Relaxed structures: Fm-3m YB12(100) on Pnma La2TiO5(001)

3 cells of YB12(100) on 2 of La2TiO5(001), with [001] along [010]; the film is strained by +4.7% and −2.1% in the plane and −0.4% along its normal. The learned potential PET-MAD placed the film on the substrate, for up to three pairs of terminations. DFT then relaxed up to 6 Å on each side of the interface, with the rest of the substrate held and the rest of the film rigid, and the same atoms of each slab alone.

The interface (108 B, 32 La, 80 O, 16 Ti and 9 Y atoms), relaxed in r2SCAN+rVV10:
245
Lattice="-7.8388 0 0 -3.9194 -10.9959 0 0 0 48" pbc="T T F"
O -8.817 -8.485 7.398
O -4.897 -8.485 7.398
La -6.863 -7.162 7.623
La -2.943 -7.162 7.623
O -4.892 -2.211 7.966
O -0.972 -2.211 7.966
O -8.813 -5.76 8.262
O -4.894 -5.76 8.262
Ti -6.865 -2.037 8.393
Ti -2.946 -2.037 8.393
O -6.86 -0.444 9.101
O -2.941 -0.444 9.101
La -8.819 -9.866 9.303
La -4.9 -9.866 9.303
O -10.78 -8.493 9.529
O -6.861 -8.493 9.529
O -6.856 -3.083 9.828
O -2.937 -3.083 9.828
La -8.814 -4.583 10.13
La -4.895 -4.583 10.13
O -6.854 -5.822 10.916
O -2.935 -5.822 10.916
O -8.821 -8.056 11.216
O -4.902 -8.056 11.216
Ti -6.845 -7.574 11.2
Ti -2.925 -7.574 11.2
O -4.899 -0.07 11.467
O -0.98 -0.07 11.467
La -6.859 -1.458 11.89
La -2.939 -1.458 11.89
O -8.818 -2.99 12.205
O -4.898 -2.99 12.205
O -6.859 -7.993 12.988
O -2.939 -7.993 12.988
La -8.819 -9.502 13.294
La -4.899 -9.502 13.294
O -10.778 -10.904 13.761
O -6.859 -10.904 13.761
O -6.859 -2.884 14.014
O -2.939 -2.884 14.014
Ti -8.819 -3.371 14.053
Ti -4.899 -3.371 14.053
O -8.819 -5.09 14.532
O -4.899 -5.09 14.532
La -6.859 -6.551 15.039
La -2.939 -6.551 15.039
O -8.819 -7.906 15.202
O -4.899 -7.906 15.202
O -4.899 -2.409 15.683
O -0.98 -2.409 15.683
La -6.859 -1.053 15.845
La -2.939 -1.053 15.845
O -8.819 -10.588 16.353
O -4.899 -10.588 16.353
Ti -8.819 -8.868 16.832
Ti -4.899 -8.868 16.832
O -10.778 -8.382 16.87
O -6.859 -8.382 16.87
O -6.859 -5.406 17.123
O -2.939 -5.406 17.123
La -8.819 -4.004 17.591
La -4.899 -4.004 17.591
O -6.859 -2.495 17.896
O -2.939 -2.495 17.896
O -8.819 -8.501 18.677
O -4.899 -8.501 18.677
La -6.859 -6.992 18.983
La -2.939 -6.992 18.983
O -8.819 -5.59 19.45
O -4.899 -5.59 19.45
O -4.899 -2.614 19.703
O -0.98 -2.614 19.703
Ti -6.859 -2.127 19.742
Ti -2.939 -2.127 19.742
O -6.859 -0.408 20.221
O -2.939 -0.408 20.221
La -8.819 -9.943 20.728
La -4.899 -9.943 20.728
O -10.778 -8.587 20.891
O -6.859 -8.587 20.891
O -6.859 -3.089 21.372
O -2.939 -3.089 21.372
La -8.819 -4.445 21.534
La -4.899 -4.445 21.534
O -6.859 -5.906 22.042
O -2.939 -5.906 22.042
Ti -6.859 -7.625 22.521
Ti -2.939 -7.625 22.521
O -8.819 -8.112 22.559
O -4.899 -8.112 22.559
O -4.899 -0.092 22.812
O -0.98 -0.092 22.812
La -6.859 -1.494 23.28
La -2.939 -1.494 23.28
O -8.819 -3.003 23.585
O -4.899 -3.003 23.585
O -6.862 -8.023 24.387
O -2.938 -8.018 24.391
La -4.903 -9.546 24.727
La -8.818 -9.55 24.786
O -10.779 -10.902 25.09
O -6.861 -10.916 25.114
Ti -8.829 -3.408 25.402
Ti -4.898 -3.378 25.372
O -6.862 -2.907 25.359
O -2.934 -2.92 25.355
O -8.827 -5.187 25.616
O -4.898 -5.103 25.87
La -6.914 -6.496 26.324
La -2.894 -6.504 26.337
O -4.921 -7.893 26.924
O -4.888 -2.354 26.94
O -8.822 -7.858 27.048
O -0.987 -2.509 27.068
La -6.861 -1.045 27.183
La -2.931 -1.043 27.231
O -4.899 -10.518 27.375
O -8.83 -10.568 27.495
O -6.905 -5.222 28.131
O -2.879 -5.227 28.148
Ti -4.92 -9.01 28.345
Ti -8.827 -9.064 28.584
La -4.888 -4.11 28.57
O -10.936 -8.993 28.942
La -8.804 -4.233 28.943
O -6.764 -9.026 28.965
O -6.745 -2.444 29.143
O -3.02 -2.514 29.219
B -10.489 -9.186 30.339
B -7.243 -9.165 30.363
B -7.026 -2.233 30.442
B -2.793 -1.899 30.409
B -8.879 -10.047 30.761
B -8.863 -8.342 30.809
B -4.934 -6.413 30.888
B -6.371 -5.575 30.882
B -3.491 -5.566 30.904
B -4.937 -4.739 31.038
B -1.32 -1.126 30.973
B -8.624 -2.623 31.096
B -3.932 -9.259 31.585
B -5.991 -9.216 31.619
B -7.838 -5.539 31.69
B -2.013 -5.519 31.687
B -5.898 -1.905 31.683
B -3.959 -1.857 31.691
B -4.999 -10.662 31.841
B -4.952 -0.436 31.847
B -4.935 -7.831 31.882
B -8.851 -6.981 31.874
B -8.824 -4.084 31.961
B -4.914 -3.303 31.987
B -11.472 -10.464 33.063
B -6.286 -10.42 33.083
B -6.277 -8.016 33.081
B -3.608 -8.014 33.078
B -10.182 -6.774 33.099
B -7.528 -6.781 33.103
B -7.516 -4.316 33.131
B -2.339 -4.305 33.126
B -6.268 -3.087 33.138
B -3.575 -3.084 33.121
B -6.289 -0.69 33.079
B -3.634 -0.648 33.104
Y -8.873 -9.217 33.21
Y -4.948 -5.572 33.343
Y -1.044 -1.861 33.379
B -3.578 -9.23 34.347
B -4.942 -10.424 34.379
B -6.28 -9.215 34.379
B -4.941 -8.012 34.377
B -8.859 -6.765 34.389
B -7.5 -5.564 34.392
B -2.365 -5.553 34.396
B -8.861 -4.352 34.415
B -4.93 -3.089 34.398
B -6.274 -1.87 34.401
B -3.587 -1.867 34.383
B -4.952 -0.659 34.378
B -8.848 -10.439 35.629
B -10.179 -9.215 35.606
B -7.517 -9.216 35.607
B -8.849 -7.991 35.637
B -4.929 -6.773 35.629
B -3.597 -5.551 35.607
B -6.26 -5.549 35.606
B -4.93 -4.326 35.637
B -8.848 -3.108 35.629
B -7.517 -1.885 35.607
B -2.34 -1.884 35.606
B -1.01 -0.661 35.637
B -7.544 -10.535 36.844
B -7.541 -7.896 36.846
B -3.625 -6.869 36.844
B -3.621 -4.231 36.846
B -7.544 -3.204 36.844
B -7.541 -0.566 36.846
B -10.184 -10.404 36.883
Y -4.919 -9.216 36.88
B -10.188 -8.028 36.883
B -6.265 -6.739 36.883
Y -8.839 -5.551 36.88
B -6.269 -4.363 36.883
B -2.346 -3.074 36.883
Y -4.919 -1.885 36.88
B -2.349 -0.698 36.883
B -7.461 -9.216 37.98
B -3.542 -5.55 37.98
B -7.461 -1.885 37.98
B -8.812 -10.429 38.126
B -8.813 -8.002 38.122
B -4.893 -6.764 38.126
B -4.893 -4.337 38.122
B -8.812 -3.098 38.126
B -0.974 -0.672 38.122
B -10.133 -9.215 38.206
B -6.213 -5.55 38.206
B -2.294 -1.884 38.206
B -6.196 -9.217 39.141
B -2.277 -5.551 39.141
B -6.196 -1.886 39.141
B -4.926 -10.474 39.421
B -4.928 -7.961 39.423
B -8.846 -6.809 39.421
B -8.848 -4.295 39.423
B -4.926 -3.143 39.421
B -4.928 -0.63 39.423
B -3.446 -9.216 39.516
B -7.365 -5.551 39.516
B -3.446 -1.885 39.516
B -11.315 -10.715 40.342
B -3.472 -7.717 40.339
B -7.396 -7.05 40.342
B -7.391 -4.052 40.339
B -3.477 -3.385 40.342
B -3.472 -0.386 40.339
Y -8.88 -9.218 40.496
Y -4.96 -5.553 40.496
Y -1.041 -1.888 40.496
B -6.335 -10.109 40.597
B -6.337 -8.323 40.6
B -2.415 -6.444 40.597
B -2.418 -4.657 40.6
B -6.335 -2.778 40.597
B -6.337 -0.992 40.6

The strained slab of Fm-3m YB12(100) alone (108 B and 9 Y atoms), relaxed in r2SCAN+rVV10:
117
Lattice="-7.8388 0 0 -3.9194 -10.9959 0 0 0 23.04" pbc="T T F"
B -8.892 -9.989 6.645
B -8.893 -8.329 6.64
B -4.973 -6.323 6.645
B -4.974 -4.664 6.64
B -1.053 -2.658 6.645
B -1.055 -0.999 6.64
B -10.323 -9.159 6.681
B -7.46 -9.158 6.674
B -6.404 -5.493 6.681
B -3.54 -5.492 6.674
B -7.46 -1.827 6.674
B -2.484 -1.828 6.681
B -5.991 -9.159 7.449
B -2.072 -5.493 7.449
B -5.991 -1.828 7.449
B -3.953 -9.159 7.459
B -7.872 -5.494 7.459
B -3.953 -1.829 7.459
B -4.975 -10.578 7.653
B -4.971 -7.739 7.661
B -8.895 -6.912 7.653
B -8.891 -4.074 7.661
B -4.975 -3.247 7.653
B -4.971 -0.409 7.661
B -11.504 -10.404 8.877
B -6.294 -10.376 8.884
B -6.299 -7.944 8.876
B -3.661 -7.92 8.886
B -10.213 -6.711 8.884
B -7.585 -6.738 8.877
B -7.581 -4.255 8.886
B -2.38 -4.279 8.876
B -3.666 -3.073 8.877
B -6.294 -3.046 8.884
B -6.299 -0.614 8.876
B -3.661 -0.589 8.886
Y -8.904 -9.159 9.118
Y -4.984 -5.494 9.118
Y -1.065 -1.829 9.118
B -3.617 -9.164 10.146
B -7.537 -5.499 10.146
B -3.617 -1.834 10.146
B -4.977 -10.366 10.188
B -6.315 -9.157 10.169
B -4.978 -7.954 10.184
B -8.897 -6.701 10.188
B -2.396 -5.492 10.169
B -8.898 -4.289 10.184
B -4.977 -3.035 10.188
B -6.315 -1.827 10.169
B -4.978 -0.623 10.184
B -8.885 -10.385 11.414
B -10.216 -9.161 11.391
B -7.554 -9.162 11.392
B -8.886 -7.937 11.422
B -4.966 -6.719 11.414
B -6.296 -5.495 11.391
B -3.634 -5.497 11.392
B -4.967 -4.272 11.422
B -8.885 -3.054 11.414
B -7.554 -1.831 11.392
B -2.377 -1.83 11.391
B -1.047 -0.607 11.422
B -7.581 -10.481 12.629
B -7.578 -7.842 12.631
B -3.662 -6.815 12.629
B -3.658 -4.177 12.631
B -7.581 -3.15 12.629
B -7.578 -0.512 12.631
B -10.221 -10.35 12.668
Y -4.956 -9.162 12.665
B -10.225 -7.974 12.668
B -6.302 -6.685 12.668
Y -8.876 -5.497 12.665
B -6.306 -4.309 12.668
B -2.382 -3.019 12.668
Y -4.956 -1.831 12.665
B -2.386 -0.644 12.668
B -7.498 -9.161 13.765
B -3.579 -5.496 13.765
B -7.498 -1.831 13.765
B -8.849 -10.375 13.911
B -8.85 -7.948 13.907
B -4.93 -6.709 13.911
B -4.93 -4.283 13.907
B -8.849 -3.044 13.911
B -1.011 -0.618 13.907
B -10.169 -9.161 13.991
B -6.25 -5.496 13.991
B -2.331 -1.83 13.991
B -6.233 -9.163 14.926
B -2.314 -5.497 14.926
B -6.233 -1.832 14.926
B -4.963 -10.42 15.206
B -4.965 -7.907 15.208
B -8.883 -6.754 15.206
B -8.884 -4.241 15.208
B -4.963 -3.089 15.206
B -4.965 -0.576 15.208
B -3.483 -9.162 15.302
B -7.402 -5.497 15.302
B -3.483 -1.831 15.302
B -11.352 -10.661 16.127
B -3.509 -7.663 16.124
B -7.433 -6.996 16.127
B -7.428 -3.998 16.124
B -3.514 -3.33 16.127
B -3.509 -0.332 16.124
Y -8.916 -9.164 16.281
Y -4.997 -5.499 16.281
Y -1.078 -1.833 16.281
B -6.372 -10.055 16.382
B -6.374 -8.269 16.385
B -2.452 -6.389 16.382
B -2.455 -4.603 16.385
B -6.372 -2.724 16.382
B -6.374 -0.938 16.385

The interface (108 B, 32 La, 80 O, 16 Ti and 9 Y atoms), relaxed in r2SCAN+rVV10:
245
Lattice="-7.8388 0 0 -3.9194 -10.9959 0 0 0 48" pbc="T T F"
O -8.817 -8.485 7.356
O -4.897 -8.485 7.356
La -6.863 -7.162 7.58
La -2.943 -7.162 7.58
O -4.892 -2.211 7.923
O -0.972 -2.211 7.923
O -8.813 -5.76 8.219
O -4.894 -5.76 8.219
Ti -6.865 -2.037 8.351
Ti -2.946 -2.037 8.351
O -6.86 -0.444 9.058
O -2.941 -0.444 9.058
La -8.819 -9.866 9.26
La -4.9 -9.866 9.26
O -10.78 -8.493 9.486
O -6.861 -8.493 9.486
O -6.856 -3.083 9.786
O -2.937 -3.083 9.786
La -8.814 -4.583 10.087
La -4.895 -4.583 10.087
O -6.854 -5.822 10.873
O -2.935 -5.822 10.873
O -8.821 -8.056 11.173
O -4.902 -8.056 11.173
Ti -6.845 -7.574 11.157
Ti -2.925 -7.574 11.157
O -4.899 -0.07 11.424
O -0.98 -0.07 11.424
La -6.859 -1.458 11.848
La -2.939 -1.458 11.848
O -8.818 -2.99 12.162
O -4.898 -2.99 12.162
O -6.859 -7.993 12.945
O -2.939 -7.993 12.945
La -8.819 -9.502 13.251
La -4.899 -9.502 13.251
O -10.778 -10.904 13.719
O -6.859 -10.904 13.719
Ti -8.819 -3.371 14.01
Ti -4.899 -3.371 14.01
O -6.859 -2.884 13.972
O -2.939 -2.884 13.972
O -8.819 -5.09 14.489
O -4.899 -5.09 14.489
La -6.859 -6.551 14.997
La -2.939 -6.551 14.997
O -8.819 -7.906 15.159
O -4.899 -7.906 15.159
O -4.899 -2.409 15.64
O -0.98 -2.409 15.64
La -6.859 -1.053 15.803
La -2.939 -1.053 15.803
O -8.819 -10.588 16.31
O -4.899 -10.588 16.31
Ti -8.819 -8.868 16.789
Ti -4.899 -8.868 16.789
O -10.778 -8.382 16.827
O -6.859 -8.382 16.827
O -6.859 -5.406 17.081
O -2.939 -5.406 17.081
La -8.819 -4.004 17.548
La -4.899 -4.004 17.548
O -6.859 -2.495 17.854
O -2.939 -2.495 17.854
O -8.819 -8.501 18.634
O -4.899 -8.501 18.634
La -6.859 -6.992 18.94
La -2.939 -6.992 18.94
O -8.819 -5.59 19.407
O -4.899 -5.59 19.407
O -4.899 -2.614 19.661
O -0.98 -2.614 19.661
Ti -6.859 -2.127 19.699
Ti -2.939 -2.127 19.699
O -6.859 -0.408 20.178
O -2.939 -0.408 20.178
La -8.819 -9.943 20.686
La -4.899 -9.943 20.686
O -10.778 -8.587 20.848
O -6.859 -8.587 20.848
O -6.859 -3.089 21.329
O -2.939 -3.089 21.329
La -8.819 -4.445 21.491
La -4.899 -4.445 21.491
O -6.859 -5.906 21.999
O -2.939 -5.906 21.999
O -8.819 -8.112 22.516
O -4.899 -8.112 22.516
Ti -6.859 -7.625 22.478
Ti -2.939 -7.625 22.478
O -4.899 -0.092 22.77
O -0.98 -0.092 22.77
La -6.859 -1.494 23.237
La -2.939 -1.494 23.237
O -8.819 -3.003 23.543
O -4.899 -3.003 23.543
O -2.934 -8.01 24.316
O -6.87 -7.981 24.39
La -8.821 -9.559 24.707
La -4.9 -9.553 24.701
O -6.859 -10.976 25.025
O -10.776 -10.881 25.093
O -6.878 -2.899 25.234
Ti -4.948 -3.357 25.344
Ti -8.71 -3.352 25.368
O -2.94 -3.164 25.395
La -2.993 -6.248 25.991
O -8.663 -5.061 25.97
O -5.141 -5.039 25.995
La -6.896 -6.714 26.589
O -4.687 -7.815 26.769
O -4.988 -2.261 26.816
O -9.084 -7.759 26.946
O -0.888 -2.362 26.989
La -2.961 -1.064 27.206
O -5.022 -10.486 27.283
O -8.706 -10.432 27.26
La -6.853 -0.783 27.358
O -3.108 -5.351 28.013
Ti -4.98 -8.938 28.176
O -6.819 -8.577 28.202
Ti -8.889 -8.994 28.286
La -9.093 -4.209 28.484
La -4.963 -4.038 28.516
O -10.785 -9.372 28.674
O -7.002 -5.453 28.667
O -3.045 -2.706 28.909
O -5.851 -1.659 29.349
B -5.627 -1.169 30.647
B -8.399 -8.815 30.822
B -8.429 -10.72 30.916
Y -7.004 -6.085 30.881
Y -10.968 -9.728 30.96
B -4.494 -6.993 30.972
B -4.48 -5.191 31.031
B -8.384 -3.318 31.027
B -0.539 -1.478 31.009
B -5.552 -8.317 31.086
Y -3.044 -2.376 31.052
B -9.467 -7.556 31.21
B -1.633 -0.204 31.22
B -9.449 -4.576 31.366
B -5.513 -3.912 31.405
B -9.419 -6.096 32.029
B -7.025 -10.968 32.097
B -5.55 -9.733 32.051
B -6.99 -8.498 32.066
B -3.091 -7.351 32.103
B -5.537 -2.377 32.052
B -6.974 -1.183 32.092
B -3.097 -4.83 32.172
B -7.009 -3.655 32.17
B -8.34 -9.731 32.282
B -4.35 -6.102 32.434
B -8.313 -2.404 32.435
B -4.388 -9.748 33.34
B -8.254 -6.082 33.335
B -10.9 -10.972 33.371
B -3.072 -8.532 33.401
B -6.985 -7.318 33.387
B -6.978 -4.855 33.435
B -4.361 -2.383 33.358
B -3.082 -1.143 33.436
B -9.575 -9.742 33.469
B -3.084 -3.646 33.461
B -5.62 -6.096 33.577
B -1.728 -2.4 33.589
B -4.424 -10.94 34.648
B -4.436 -8.552 34.65
B -8.343 -7.288 34.642
Y -7.014 -9.733 34.658
B -9.628 -8.449 34.67
B -5.727 -7.407 34.694
Y -3.075 -6.078 34.703
B -8.356 -4.885 34.658
B -5.712 -4.762 34.696
B -1.797 -3.73 34.704
B -4.435 -3.61 34.667
Y -6.971 -2.402 34.668
B -4.429 -1.181 34.666
B -1.802 -1.075 34.7
B -5.712 -0.025 34.67
B -10.94 -10.956 35.915
B -9.603 -9.739 35.934
B -4.438 -9.739 35.936
B -3.103 -8.523 35.905
B -7.02 -7.291 35.915
B -8.358 -6.073 35.936
B -5.684 -6.074 35.934
B -7.022 -4.857 35.905
B -3.101 -3.625 35.915
B -4.438 -2.408 35.936
B -1.764 -2.409 35.934
B -3.103 -1.192 35.905
B -8.373 -9.74 37.142
B -5.665 -9.74 37.144
B -9.585 -6.074 37.144
B -4.454 -6.074 37.142
B -8.373 -2.409 37.142
B -5.665 -2.409 37.144
B -7.02 -10.93 37.151
B -7.02 -8.55 37.156
B -3.1 -7.265 37.151
B -3.101 -4.885 37.156
B -7.02 -3.599 37.151
B -7.02 -1.22 37.156
Y -10.941 -9.74 38.212
Y -7.021 -6.074 38.212
Y -3.102 -2.409 38.212
B -8.36 -10.95 38.437
B -5.683 -10.952 38.436
B -8.361 -8.531 38.438
B -5.681 -8.528 38.438
B -9.602 -7.286 38.436
B -4.44 -7.285 38.437
B -4.442 -4.866 38.438
B -1.761 -4.862 38.438
B -8.36 -3.619 38.437
B -5.683 -3.621 38.436
B -5.681 -1.197 38.438
B -0.522 -1.2 38.438
B -7.023 -8.332 39.618
B -3.102 -7.485 39.617
B -3.104 -4.666 39.618
B -7.021 -3.819 39.617
B -7.023 -1.001 39.618
B -3.102 -0.154 39.617
B -8.037 -9.74 39.871
B -6.002 -9.739 39.868
B -9.921 -6.074 39.868
B -4.118 -6.075 39.871
B -8.037 -2.41 39.871
B -6.002 -2.409 39.868
B -10.943 -10.566 40.634
B -10.937 -8.912 40.63
B -7.023 -6.9 40.634
B -7.017 -5.247 40.63
B -3.104 -3.235 40.634
B -3.098 -1.581 40.63
B -9.486 -9.745 40.671
B -4.553 -9.741 40.67
B -8.472 -6.076 40.67
B -5.567 -6.08 40.671
B -4.553 -2.41 40.67
B -1.647 -2.415 40.671

The strained slab of Fm-3m YB12(100) alone (108 B and 9 Y atoms), relaxed in r2SCAN+rVV10:
117
Lattice="-7.8388 0 0 -3.9194 -10.9959 0 0 0 23.04" pbc="T T F"
B -8.44 -10.671 6.654
B -8.435 -8.833 6.651
B -4.52 -7.006 6.654
B -4.516 -5.168 6.651
B -8.44 -3.341 6.654
B -0.596 -1.502 6.651
Y -10.955 -9.757 6.759
Y -7.036 -6.092 6.759
Y -3.117 -2.427 6.759
B -5.585 -8.279 6.933
B -9.502 -7.561 6.934
B -1.665 -4.613 6.933
B -5.582 -3.896 6.934
B -5.585 -0.948 6.933
B -1.663 -0.23 6.934
B -5.548 -9.752 7.742
B -9.468 -6.087 7.742
B -5.548 -2.422 7.742
B -7.045 -8.507 7.83
B -3.125 -7.336 7.825
B -3.125 -4.841 7.83
B -7.044 -3.671 7.825
B -7.045 -1.176 7.83
B -3.125 -0.005 7.825
B -8.338 -9.752 8.089
B -4.418 -6.087 8.089
B -8.338 -2.421 8.089
B -10.95 -10.995 9.134
B -4.391 -9.755 9.06
B -3.105 -8.515 9.133
B -7.031 -7.329 9.134
B -8.31 -6.089 9.06
B -7.025 -4.85 9.133
B -3.112 -3.664 9.134
B -4.391 -2.424 9.06
B -3.105 -1.185 9.133
B -9.596 -9.754 9.248
B -5.676 -6.089 9.248
B -1.757 -2.423 9.248
B -4.466 -10.957 10.371
Y -7.039 -9.754 10.398
B -4.467 -8.554 10.366
B -9.669 -8.442 10.399
B -5.75 -7.396 10.398
B -8.386 -7.292 10.371
Y -3.119 -6.088 10.398
B -8.386 -4.889 10.366
B -5.75 -4.777 10.399
B -1.83 -3.731 10.398
B -4.466 -3.626 10.371
Y -7.039 -2.423 10.398
B -4.467 -1.223 10.366
B -1.831 -1.111 10.399
B -5.75 -0.066 10.398
B -10.972 -10.97 11.63
B -9.636 -9.753 11.649
B -3.135 -8.536 11.621
B -7.053 -7.304 11.63
B -5.716 -6.087 11.649
B -7.055 -4.871 11.621
B -3.134 -3.639 11.63
B -1.797 -2.422 11.649
B -3.135 -1.206 11.621
B -4.471 -9.752 11.651
B -8.39 -6.087 11.651
B -4.471 -2.422 11.651
B -7.052 -10.943 12.867
B -8.406 -9.753 12.857
B -5.698 -9.753 12.86
B -7.053 -8.564 12.872
B -3.133 -7.278 12.867
B -9.617 -6.088 12.86
B -4.487 -6.088 12.857
B -3.133 -4.899 12.872
B -7.052 -3.613 12.867
B -8.406 -2.423 12.857
B -5.698 -2.423 12.86
B -7.053 -1.233 12.872
Y -10.973 -9.753 13.927
Y -7.054 -6.088 13.927
Y -3.134 -2.423 13.927
B -8.392 -10.964 14.153
B -5.716 -10.965 14.152
B -8.394 -8.545 14.154
B -5.713 -8.541 14.153
B -9.635 -7.3 14.152
B -4.473 -7.298 14.153
B -4.475 -4.879 14.154
B -1.794 -4.876 14.153
B -8.392 -3.633 14.153
B -5.716 -3.635 14.152
B -5.713 -1.211 14.153
B -0.555 -1.214 14.154
B -7.056 -8.345 15.333
B -3.134 -7.498 15.332
B -3.136 -4.68 15.333
B -7.054 -3.833 15.332
B -7.056 -1.015 15.333
B -3.134 -0.168 15.332
B -8.07 -9.754 15.586
B -6.035 -9.753 15.584
B -9.954 -6.088 15.584
B -4.15 -6.089 15.586
B -8.07 -2.423 15.586
B -6.035 -2.422 15.584
B -10.975 -10.579 16.349
B -10.969 -8.925 16.346
B -7.056 -6.914 16.349
B -7.05 -5.26 16.346
B -3.136 -3.249 16.349
B -3.13 -1.595 16.346
B -9.519 -9.759 16.386
B -4.585 -9.755 16.386
B -8.505 -6.089 16.386
B -5.599 -6.094 16.386
B -4.585 -2.424 16.386
B -1.68 -2.429 16.386
